Relaxed structures from a DFT study of gaseous ZrCp2Cl2; name: dichlorobis(cyclopentadienyl)zirconium

They can include metastable forms and fragments. An ion may have rearranged or come apart. Learned potentials proposed many of the starting structures.

The neutral form of ZrCp2Cl2 (10 C, 2 Cl, 10 H and 1 Zr atoms, singlet), relaxed in ωB97X-D3(BJ):
23
pbc="F F F"
Zr 0.369 0.558 -0.096
C -1.941 0.879 -0.997
C -1.764 -0.509 -0.815
C -0.753 -0.945 -1.719
C -0.345 0.175 -2.484
C -1.054 1.304 -2.024
H -2.613 1.522 -0.43
H -2.302 -1.135 -0.105
H -0.385 -1.965 -1.832
H 0.428 0.175 -3.251
H -0.923 2.329 -2.368
C 1.912 0.004 1.804
C 0.675 0.333 2.397
C -0.282 -0.625 1.984
C 0.387 -1.585 1.171
C 1.737 -1.191 1.055
H 2.833 0.581 1.877
H 0.474 1.209 3.012
H -1.334 -0.642 2.27
H -0.064 -2.467 0.718
H 2.505 -1.691 0.466
Cl 2.445 0.867 -1.285
Cl -0.004 2.82 0.653

The cation of ZrCp2Cl2 (10 C, 2 Cl, 10 H and 1 Zr atoms, charge +1, doublet), relaxed in ωB97X-D3(BJ):
23
pbc="F F F"
Zr 0.446 0.727 -0.06
C -1.929 0.846 -0.986
C -1.721 -0.519 -0.76
C -0.66 -0.976 -1.656
C -0.261 0.105 -2.432
C -1.058 1.246 -2.043
H -2.651 1.486 -0.48
H -2.299 -1.155 -0.089
H -0.302 -2.001 -1.749
H 0.496 0.101 -3.216
H -0.999 2.244 -2.481
C 1.931 -0.079 1.753
C 0.709 0.328 2.389
C -0.304 -0.549 1.98
C 0.284 -1.526 1.102
C 1.658 -1.215 0.956
H 2.901 0.409 1.862
H 0.597 1.174 3.067
H -1.343 -0.526 2.311
H -0.216 -2.407 0.702
H 2.383 -1.758 0.349
Cl 2.436 1.168 -1.209
Cl -0.096 2.876 0.69

The anion of ZrCp2Cl2 (10 C, 2 Cl, 10 H and 1 Zr atoms, charge -1, doublet), relaxed in ωB97X-D3(BJ):
23
pbc="F F F"
Zr 0.344 0.491 -0.096
C -1.956 0.685 -0.954
C -1.636 -0.7 -0.941
C -0.625 -0.94 -1.919
C -0.342 0.297 -2.549
C -1.144 1.295 -1.957
H -2.687 1.194 -0.326
H -2.102 -1.451 -0.303
H -0.15 -1.896 -2.141
H 0.439 0.468 -3.288
H -1.091 2.362 -2.169
C 1.91 -0.068 1.772
C 0.754 0.417 2.421
C -0.318 -0.465 2.145
C 0.192 -1.522 1.335
C 1.571 -1.28 1.096
H 2.874 0.436 1.726
H 0.677 1.363 2.955
H -1.348 -0.348 2.484
H -0.373 -2.378 0.969
H 2.25 -1.895 0.506
Cl 2.55 0.973 -1.276
Cl 0.212 2.964 0.508
